Relaxed structures from a DFT study of interstitial H in amorphous In-Zn oxide (In:Zn = 5:1)

They can include metastable forms and reference structures, such as a clean host or a free molecule. Learned potentials proposed many of the starting structures, and made any amorphous part.

A periodic cell (HIn60O102Zn12, charge -1), relaxed in r2SCAN:
175
Lattice="13.2563 0 0 0 13.2563 0 0 0 13.2563" pbc="T T T"
O 3.196 12.354 0.029
O 2.366 2.01 0.086
O 10.031 1.595 0.194
In 11.847 6.149 0.167
In 1.469 8.314 0.341
In 0.885 3.518 0.695
O 10.715 12.009 0.658
O 11.292 8.202 0.833
O 7.329 7.363 0.86
In 11.866 0.659 0.958
In 4.004 5.241 1.019
O 9.841 5.939 1.006
O 3.065 9.712 1.003
O 0.127 9.966 1.031
In 4.148 1.19 1.136
O 7.767 3.683 1.151
O 2.879 6.977 1.226
Zn 9.284 8.268 1.224
O 0.657 13.101 1.163
In 1.718 11.319 1.376
In 6.308 11.189 1.533
O 12.995 2.269 1.904
O 4.798 3.3 1.897
O 2.304 4.291 1.94
In 9.274 2.351 2.018
O 12.924 5.156 1.986
O 5.269 12.945 2.344
In 3.694 8.467 2.544
Zn 1.399 5.992 2.603
O 0.882 7.878 2.594
O 10.533 0.695 2.742
In 12.248 8.67 2.726
O 7.924 11.75 2.689
In 10.031 11.794 2.75
O 5.696 9.386 2.757
O 2.986 1.306 2.893
In 6.681 7.23 2.856
O 10.506 9.801 2.927
In 6.578 3.65 2.999
O 4.759 6.561 3.027
In 0.908 0.8 3.073
In 9.567 5.803 3.087
O 8.626 7.856 3.077
O 7.598 1.838 3.179
O 10.268 3.808 3.206
O 2.513 11.284 3.296
In 12.323 3.697 3.382
In 3.351 3.415 3.572
O 7.545 5.4 3.576
O 12.792 12.45 3.551
In 6.974 13.249 3.788
O 11.074 7.109 3.932
In 3.788 12.833 4.082
O 2.469 5.336 4.287
O 12.912 1.903 4.502
O 2.964 8.536 4.497
O 5.178 3.731 4.609
In 9.684 8.759 4.646
In 11.421 0.371 4.746
Zn 1.132 8.044 4.695
O 12.969 9.502 4.733
In 0.878 11.298 4.676
In 6.081 9.763 4.811
O 10.191 11.997 4.829
H 0.099 6.842 4.926
O 5.529 11.729 4.852
O 1.863 13.189 4.948
In 3.831 6.732 5.108
O 2.223 2.793 5.297
O 12.703 4.549 5.327
O 8.033 9.835 5.357
O 4.759 0.842 5.547
O 5.57 7.952 5.578
O 7.829 0.055 5.681
In 11.74 6.458 5.894
O 8.097 3.635 6.049
In 1.479 4.673 6.067
In 0.85 1.249 6.177
O 10.561 1.728 6.191
O 9.589 7.008 6.166
In 6.144 4.448 6.268
In 8.986 11.424 6.395
Zn 11.683 3.33 6.538
O 10.337 9.629 6.603
O 12.655 12.95 6.606
In 3.652 2.164 6.704
O 1.878 6.637 6.651
O 1.226 10.635 6.65
In 8.508 1.768 6.775
O 4.492 5.775 6.844
In 5.923 12.808 6.763
In 12.451 9.696 6.865
In 9.004 5.166 7.156
O 11.038 4.912 7.434
O 7.116 5.906 7.413
O 12.396 7.701 7.446
O 13.008 2.397 7.572
O 5.111 3.232 7.653
In 5.678 7.419 7.661
O 7.301 11.535 7.736
O 2.353 0.892 7.786
In 9.071 8.245 7.82
O 2.304 3.741 7.861
In 2.845 10.249 7.866
O 4.485 11.69 7.9
In 11.349 0.73 8.029
O 6.96 0.988 8.029
Zn 0.485 12.225 8.158
O 9.999 12.173 8.173
In 0.913 7.033 8.409
O 7.123 8.687 8.407
O 4.354 8.898 8.494
O 9.53 1.499 8.732
In 3.846 4.878 8.707
O 12.556 10.695 8.73
In 1.2 2.1 9.116
O 7.716 3.664 9.055
O 9.267 6.292 9.055
O 1.613 8.869 9.093
In 6.084 10.411 9.101
In 6.038 2.364 9.337
O 1.94 11.563 9.284
In 8.271 12.949 9.284
O 12.922 0.448 9.393
O 13.142 5.756 9.632
O 5.388 6.152 9.609
O 9.678 9.102 9.572
In 11.139 5.466 9.672
In 10.726 10.818 9.722
In 3.644 12.73 9.652
O 2.578 6.283 9.811
In 7.402 5.599 9.931
O 5.352 0.545 10.152
O 10.977 3.484 10.348
O 4.62 3.615 10.31
In 3.342 8.231 10.27
O 7.537 11.3 10.406
In 9.065 2.767 10.457
In 0.62 10.223 10.511
O 4.503 10.887 10.535
O 2.494 0.947 10.671
O 1.199 3.307 10.769
O 10.37 12.48 10.982
O 8.06 1.005 11.084
Zn 12.219 13.059 11.079
O 11.86 9.691 11.225
In 1.16 5.427 11.292
In 9.641 8.045 11.314
Zn 12.447 2.919 11.405
Zn 4.643 5.771 11.467
O 7.753 7.033 11.503
In 3.275 2.757 11.594
O 7.864 4.129 11.643
O 10.769 6.373 11.566
O 2.164 9.348 11.743
Zn 6.269 0.297 11.827
O 0.306 11.846 11.819
O 4.565 7.78 11.862
Zn 7.67 10.607 12.157
O 12.737 1.248 12.322
O 3.01 4.812 12.335
In 1.49 0.233 12.424
In 3.953 10.422 12.462
O 12.873 4.389 12.596
O 0.402 6.941 12.558
Zn 6.295 7.984 12.615
In 9.216 13.142 12.605
O 5.251 1.792 12.716
O 9.2 9.517 12.809
Zn 6.433 3.3 12.946
O 5.72 5.189 13.041
O 5.986 9.996 13.096
O 7.295 12.418 13.11
In 8.057 5.549 13.211
In 11.556 10.178 13.187

A periodic cell (HIn60O102Zn12, charge -1), relaxed in HSE06:
175
Lattice="13.2563 0 0 0 13.2563 0 0 0 13.2563" pbc="T T T"
O 2.356 2.011 0.072
In 11.873 6.18 0.115
O 3.162 12.356 0.077
O 10.02 1.529 0.209
In 1.547 8.261 0.411
In 0.863 3.517 0.716
O 10.738 11.974 0.65
O 11.299 8.235 0.778
In 3.944 5.141 0.889
O 7.264 7.289 0.881
In 11.869 0.636 0.956
O 9.862 5.965 0.954
O 3.081 9.686 1.039
O 0.162 9.956 1.038
In 4.136 1.199 1.14
O 7.789 3.641 1.13
Zn 9.286 8.274 1.18
O 0.643 13.076 1.175
O 3.028 6.942 1.336
In 1.727 11.305 1.406
In 6.31 11.204 1.541
O 13.003 2.237 1.901
O 4.803 3.329 1.883
O 2.308 4.269 1.944
In 9.292 2.311 2.014
O 12.945 5.099 1.992
O 5.283 12.969 2.334
O 0.797 7.798 2.489
In 3.791 8.491 2.603
O 7.945 11.785 2.645
O 10.564 0.665 2.736
Zn 1.42 5.951 2.661
In 12.218 8.685 2.671
In 10.034 11.784 2.734
O 5.737 9.472 2.811
O 2.994 1.328 2.893
In 6.741 7.217 2.875
O 10.504 9.801 2.946
In 6.604 3.623 2.967
In 9.621 5.793 3.028
O 8.672 7.846 3.04
In 0.923 0.783 3.075
O 10.287 3.795 3.15
O 7.621 1.822 3.165
O 2.536 11.349 3.299
In 12.327 3.662 3.382
O 4.87 6.824 3.449
O 7.604 5.368 3.481
In 3.378 3.456 3.584
O 12.838 12.438 3.59
In 7.002 13.239 3.783
O 11.092 7.092 3.914
In 3.811 12.881 4.088
O 2.509 5.37 4.317
O 2.805 8.601 4.416
O 12.913 1.888 4.489
O 5.226 3.685 4.566
Zn 1.014 8.072 4.564
In 9.691 8.745 4.641
In 11.439 0.338 4.741
O 12.947 9.551 4.704
In 0.94 11.297 4.703
O 5.57 11.791 4.835
O 10.15 12.014 4.808
H 0.162 6.774 4.934
In 6.04 9.795 4.88
O 1.883 13.208 4.959
O 2.23 2.803 5.28
O 12.693 4.538 5.329
In 3.682 6.926 5.296
O 8.008 9.764 5.38
O 4.721 0.84 5.611
O 7.825 0.068 5.681
In 11.748 6.45 5.878
In 1.475 4.662 6.041
O 5.06 8.463 6.026
O 8.066 3.64 6.103
In 0.837 1.253 6.161
O 10.561 1.702 6.174
In 6.112 4.514 6.197
O 9.657 7.056 6.174
In 8.972 11.412 6.374
Zn 11.656 3.329 6.555
O 10.339 9.656 6.581
O 12.667 12.936 6.594
In 3.617 2.17 6.722
O 1.908 6.566 6.737
O 1.278 10.601 6.663
In 8.509 1.769 6.756
In 12.454 9.707 6.84
In 5.925 12.82 6.769
O 4.505 5.83 6.858
O 7.132 6.123 6.995
In 8.954 5.219 7.125
O 10.99 4.922 7.419
O 12.441 7.712 7.38
O 12.987 2.376 7.558
O 5.094 3.277 7.601
O 7.3 11.537 7.715
O 2.315 0.894 7.784
O 2.29 3.72 7.837
In 5.687 7.454 7.767
In 9.046 8.276 7.792
In 2.898 10.202 7.893
O 4.508 11.68 7.935
In 11.345 0.692 7.997
O 6.969 0.996 8.03
Zn 0.52 12.202 8.147
O 9.995 12.157 8.165
In 0.886 7.042 8.422
O 7.151 8.709 8.484
In 3.819 4.89 8.644
O 9.54 1.491 8.703
O 12.568 10.684 8.706
O 4.383 8.948 8.75
O 9.195 6.252 9.032
In 1.158 2.075 9.099
O 7.684 3.695 9.057
O 1.617 8.838 9.132
In 6.077 10.442 9.125
In 6.01 2.414 9.271
O 1.979 11.529 9.285
In 8.279 12.945 9.252
O 12.905 0.423 9.367
O 5.481 6.08 9.525
O 9.78 9.034 9.539
In 11.103 5.459 9.644
O 13.107 5.775 9.628
In 10.743 10.796 9.699
In 3.652 12.742 9.664
O 2.58 6.24 9.82
In 7.44 5.565 10.047
O 5.299 0.663 10.128
O 4.564 3.644 10.286
In 9.049 2.743 10.409
O 10.94 3.501 10.363
In 3.289 8.168 10.364
O 7.575 11.293 10.377
In 0.65 10.23 10.507
O 2.457 0.916 10.68
O 1.151 3.279 10.733
O 4.619 11.099 10.669
O 10.392 12.431 10.986
O 8.086 0.978 11.058
Zn 12.23 13.046 11.065
O 11.906 9.715 11.209
In 1.131 5.389 11.262
In 9.617 8.044 11.307
Zn 12.416 2.916 11.418
Zn 4.651 5.644 11.378
In 3.24 2.711 11.548
O 10.808 6.419 11.515
O 7.767 7.005 11.559
O 7.902 4.103 11.655
Zn 6.26 0.29 11.771
O 2.204 9.366 11.779
O 0.324 11.841 11.815
O 4.556 7.598 11.858
Zn 7.611 10.594 12.141
O 12.719 1.232 12.322
O 2.947 4.743 12.305
In 1.472 0.229 12.454
In 3.933 10.496 12.494
O 12.875 4.391 12.595
O 0.488 6.912 12.589
In 9.218 13.104 12.578
O 5.244 1.755 12.725
Zn 6.236 7.941 12.651
O 9.134 9.477 12.78
Zn 6.448 3.245 12.946
O 5.702 5.105 12.994
O 5.944 9.975 13.125
O 7.296 12.399 13.073
In 8.046 5.51 13.245
In 11.647 10.207 13.154

A periodic cell (HIn60O102Zn12, charge -1), relaxed in r2SCAN:
175
Lattice="13.2563 0 0 0 13.2563 0 0 0 13.2563" pbc="T T T"
O 10 1.609 0.109
O 2.382 1.903 0.128
O 3.16 12.337 0.083
In 11.898 6.201 0.205
In 1.519 8.327 0.394
O 10.755 12.029 0.642
In 1.109 3.614 0.684
O 7.385 7.279 0.822
In 11.856 0.72 0.938
O 11.376 8.266 0.899
O 9.922 5.947 1.026
O 3.13 9.745 1.005
In 4.178 1.112 1.15
O 7.767 3.732 1.135
In 4.019 5.147 1.115
O 0.207 9.966 1.067
O 2.91 6.934 1.203
Zn 9.359 8.253 1.165
O 0.638 13.071 1.183
In 6.445 11.163 1.469
In 1.756 11.318 1.494
O 13.061 2.372 1.819
In 9.258 2.408 1.949
O 4.808 3.227 1.945
O 13.011 5.373 2.037
In 4.168 8.346 2.119
O 2.309 4.318 2.23
O 5.266 12.848 2.336
O 6.071 9.301 2.607
O 8.026 11.842 2.599
O 10.48 0.8 2.661
Zn 1.459 6.126 2.787
In 6.867 7.136 2.845
O 1.069 8.05 2.773
In 12.351 8.707 2.821
In 10.138 11.836 2.754
O 3.014 1.243 2.913
O 4.923 6.439 2.895
In 0.87 0.909 3.011
In 6.606 3.677 3.015
O 8.802 7.805 3.024
O 10.615 9.86 3.034
O 7.591 1.847 3.134
In 9.713 5.806 3.106
O 10.351 3.812 3.155
In 12.419 3.831 3.319
O 12.589 12.647 3.448
O 2.239 11.223 3.519
O 7.692 5.357 3.614
In 3.397 3.294 3.674
In 6.979 13.236 3.73
O 11.226 7.15 4.017
O 3.771 8.892 4.06
In 3.698 12.767 4.149
Zn 1.85 9.209 4.223
O 12.88 2.058 4.464
O 2.378 5.704 4.533
O 5.191 3.79 4.6
In 9.672 8.799 4.633
In 11.27 0.612 4.671
O 13.113 9.648 4.717
In 5.92 9.684 4.714
O 5.466 11.699 4.826
O 10.13 12.148 4.827
O 1.752 0.116 4.875
In 0.472 11.679 4.878
In 3.893 6.988 5.045
O 12.712 4.694 5.295
O 7.952 9.842 5.271
O 2.237 2.963 5.423
O 4.604 0.802 5.638
O 5.713 7.85 5.647
O 7.725 0.081 5.661
In 11.639 6.42 5.955
O 7.976 3.633 6.069
In 0.769 1.403 6.16
O 10.481 1.852 6.191
O 9.522 6.979 6.155
O 2.416 8.449 6.191
In 6.024 4.495 6.306
In 1.522 4.835 6.279
In 8.922 11.42 6.325
H 1.542 8.083 6.398
O 12.579 13.044 6.418
Zn 11.7 3.407 6.501
O 10.338 9.597 6.561
In 8.42 1.775 6.791
In 12.469 9.706 6.846
O 1.111 10.91 6.751
In 5.863 12.757 6.751
In 3.556 2.084 6.874
O 4.265 5.835 6.901
O 12.783 7.685 7.074
In 8.93 5.124 7.166
O 10.99 4.923 7.463
O 7.037 5.887 7.454
O 12.908 2.409 7.622
O 5.084 3.221 7.697
O 7.272 11.51 7.705
O 2.159 0.742 7.788
In 5.592 7.391 7.752
In 8.966 8.231 7.773
In 2.743 10.035 7.788
O 4.428 11.588 7.874
In 11.309 0.701 7.953
O 6.907 0.944 8.05
O 2.358 3.514 8.069
O 9.981 12.142 8.104
Zn 0.577 12.223 8.197
In 0.975 6.701 8.341
O 7.072 8.663 8.437
O 9.507 1.459 8.719
O 4.335 8.878 8.663
O 12.528 10.655 8.741
In 3.855 4.786 8.787
O 9.232 6.244 9.039
O 7.714 3.628 9.068
O 1.531 8.62 9.091
In 6.042 10.401 9.092
In 1.109 2.018 9.181
O 12.875 0.342 9.327
O 1.968 11.348 9.347
In 8.268 12.909 9.251
In 6.034 2.35 9.373
O 9.767 8.998 9.477
O 5.384 6.099 9.631
In 3.593 12.644 9.617
In 11.065 5.418 9.745
In 10.676 10.789 9.678
O 13.04 5.85 9.766
In 7.401 5.575 9.946
O 2.608 6.119 9.972
O 5.215 0.6 10.15
In 3.26 8.125 10.342
O 7.623 11.2 10.331
O 10.96 3.441 10.414
In 9.056 2.706 10.47
O 4.626 3.62 10.452
In 0.563 10.087 10.481
O 4.65 11.056 10.63
O 2.409 0.849 10.68
O 1.128 3.251 10.822
O 10.325 12.447 10.94
Zn 12.184 12.992 11.037
O 8.007 0.96 11.05
O 11.768 9.601 11.232
In 9.702 8.082 11.301
In 1.092 5.384 11.361
Zn 12.418 2.916 11.528
Zn 4.659 5.708 11.488
O 7.782 7.033 11.475
In 3.236 2.649 11.611
O 7.869 4.111 11.642
O 10.701 6.337 11.638
O 2.174 9.343 11.749
Zn 6.212 0.251 11.774
O 0.206 11.73 11.827
O 4.544 7.683 11.913
Zn 7.647 10.542 12.093
O 12.705 1.165 12.282
In 3.944 10.474 12.445
In 1.434 0.141 12.45
O 2.761 4.589 12.608
O 0.43 6.986 12.587
Zn 6.326 7.93 12.58
In 9.204 13.11 12.589
O 5.277 1.74 12.741
O 12.867 4.386 12.705
O 9.178 9.494 12.807
Zn 6.419 3.29 12.948
O 5.646 5.119 13.041
O 7.282 12.363 13.031
O 5.973 9.932 13.064
In 8.185 5.534 13.164
In 11.688 10.235 13.18

A periodic cell (HIn60O102Zn12, charge -1), relaxed in HSE06:
175
Lattice="13.2563 0 0 0 13.2563 0 0 0 13.2563" pbc="T T T"
O 10.039 1.61 0.129
O 2.446 1.846 0.142
In 11.942 6.198 0.238
In 1.499 8.301 0.42
O 7.59 7.249 0.706
O 10.798 12.033 0.656
In 1.086 3.649 0.753
O 11.388 8.294 0.885
In 11.883 0.709 0.958
O 3.15 9.646 1.024
O 7.832 3.845 1.132
In 3.994 5.123 1.097
O 10.11 5.747 1.099
O 0.24 9.964 1.073
In 4.281 1.267 1.197
O 2.829 6.879 1.239
Zn 9.411 8.449 1.193
O 0.674 13.042 1.195
In 6.454 11.171 1.484
In 1.82 11.284 1.458
O 13.081 2.346 1.828
In 9.286 2.46 1.933
O 4.86 3.258 1.971
O 13.098 5.286 2.039
In 4.161 8.249 2.142
O 2.36 4.277 2.288
O 5.3 12.88 2.329
O 5.043 6.383 2.639
O 6.069 9.254 2.617
O 8.02 11.839 2.62
O 10.47 0.808 2.654
In 6.938 7.12 2.667
In 10.132 11.853 2.748
Zn 1.499 6.117 2.818
O 1 8.033 2.784
In 12.321 8.736 2.817
O 3.059 1.251 2.925
In 0.902 0.896 2.996
In 6.653 3.752 3.005
O 8.839 7.816 2.981
O 10.578 9.868 3.018
O 7.601 1.899 3.084
In 9.735 5.805 3.119
O 10.363 3.799 3.233
In 12.422 3.814 3.338
O 12.586 12.667 3.445
O 2.245 11.232 3.497
O 7.728 5.413 3.628
In 7.008 0.037 3.685
In 3.45 3.285 3.713
O 11.218 7.153 4.027
O 3.718 8.813 4.045
In 3.703 12.766 4.14
Zn 1.818 9.236 4.155
O 12.88 2.054 4.45
In 11.26 0.62 4.65
O 5.238 3.815 4.599
O 2.383 5.747 4.599
In 9.651 8.794 4.625
In 5.918 9.656 4.705
O 13.09 9.696 4.707
O 5.407 11.652 4.834
O 10.089 12.177 4.811
O 1.747 0.125 4.852
In 0.47 11.702 4.869
O 12.729 4.7 5.302
In 3.757 7.088 5.267
O 7.94 9.821 5.265
O 2.24 2.968 5.421
O 7.671 0.102 5.63
O 4.564 0.779 5.659
O 5.58 7.936 5.768
In 11.644 6.424 5.946
In 0.736 1.402 6.134
O 7.96 3.63 6.123
O 10.454 1.835 6.172
O 9.525 7.019 6.166
O 2.342 8.513 6.222
In 5.997 4.471 6.348
In 1.507 4.816 6.299
In 8.9 11.42 6.298
H 1.45 8.186 6.4
O 12.55 13.047 6.387
Zn 11.666 3.404 6.49
O 10.325 9.625 6.536
In 5.833 12.731 6.728
In 8.394 1.761 6.784
In 12.445 9.748 6.831
O 1.098 10.936 6.755
In 3.509 2.063 6.876
O 4.245 5.824 6.98
O 12.76 7.729 7.035
In 8.927 5.163 7.121
O 10.978 4.944 7.418
O 7.03 5.887 7.421
O 12.875 2.4 7.599
O 2.079 0.762 7.747
O 5.035 3.182 7.688
O 7.25 11.495 7.659
In 5.604 7.371 7.818
In 8.96 8.256 7.768
In 2.738 10.07 7.799
In 11.285 0.685 7.918
O 4.415 11.601 7.923
O 6.88 0.916 8.04
O 2.314 3.529 8.05
O 9.947 12.139 8.099
Zn 0.596 12.24 8.207
In 0.89 6.718 8.312
O 7.08 8.664 8.45
O 4.301 8.857 8.64
O 9.488 1.455 8.681
O 12.518 10.656 8.741
In 3.817 4.76 8.819
O 9.226 6.171 9.024
O 7.595 3.573 9.129
O 1.503 8.594 9.084
In 6.041 10.393 9.075
In 1.07 2.01 9.152
In 8.232 12.907 9.229
O 12.841 0.344 9.302
In 5.949 2.282 9.369
O 9.832 8.967 9.445
O 1.963 11.335 9.372
O 5.404 6.055 9.631
In 10.665 10.793 9.66
In 11.034 5.416 9.792
O 12.995 5.919 9.806
In 3.628 12.567 9.75
In 7.405 5.545 9.959
O 5.267 0.509 10.213
O 2.727 6.089 10.19
In 3.221 8.163 10.316
O 7.629 11.192 10.288
In 9.03 2.697 10.418
O 10.929 3.444 10.428
O 4.512 3.498 10.395
In 0.543 10.067 10.475
O 4.637 10.914 10.625
O 2.385 0.817 10.672
O 1.08 3.247 10.774
O 8.078 0.938 11.044
O 10.362 12.405 10.959
Zn 12.205 13 11.028
O 11.751 9.568 11.231
In 9.742 8.149 11.311
In 1.055 5.375 11.378
Zn 4.574 5.874 11.442
O 7.829 7.073 11.383
In 3.111 2.674 11.607
Zn 12.388 2.896 11.56
O 7.954 4.162 11.642
O 10.573 6.31 11.719
O 2.117 9.288 11.751
O 0.157 11.685 11.845
Zn 6.292 0.324 11.855
O 4.591 7.885 11.884
Zn 7.645 10.595 12.077
O 12.733 1.142 12.298
In 3.987 10.29 12.449
In 1.463 0.092 12.469
Zn 6.423 7.909 12.53
O 0.406 6.979 12.6
In 9.263 13.122 12.586
O 12.852 4.376 12.706
O 2.606 4.521 12.691
O 5.425 1.792 12.818
O 9.185 9.552 12.778
O 5.491 5.146 12.927
Zn 6.471 3.438 12.953
In 8.532 5.579 13.042
O 6.034 9.947 13.106
In 11.796 10.308 13.137
O 7.363 12.373 13.055
O 3.107 12.152 13.22
